Relaxed structures: GaAs/AlP on GaAs0.5625P0.4375(110)

Each layer is strained to the substrate's lattice, and an alloy is one quasirandom cell.

A superlattice of the two layers (Al8As8Ga8P8), relaxed in r2SCAN:
32
Lattice="3.9294 0 0 0 5.557 0 0 0 31.4385" pbc="T T T"
Ga 0 0.044 0.98
As 1.965 4.169 0.995
As 0 1.398 3.012
Ga 1.965 2.816 3.023
Ga 0 0.029 5.033
As 1.965 4.174 5.044
As 0 1.393 7.054
Ga 1.965 2.804 7.06
Ga 0 0.025 9.074
As 1.965 4.171 9.08
As 0 1.394 11.091
Ga 1.965 2.806 11.101
Ga 0 0.035 13.111
As 1.965 4.174 13.123
As 0 1.387 15.14
Ga 1.965 2.819 15.155
P 1.965 4.166 17.105
Al 0 5.511 17.123
P 0 1.383 19.016
Al 1.965 2.745 19.005
P 1.965 4.161 20.916
Al 0 5.529 20.924
P 0 1.384 22.835
Al 1.965 2.753 22.83
P 1.965 4.163 24.741
Al 0 5.532 24.746
P 0 1.383 26.66
Al 1.965 2.752 26.652
P 1.965 4.163 28.56
Al 0 5.526 28.571
P 0 1.39 30.469
Al 1.965 2.735 30.452
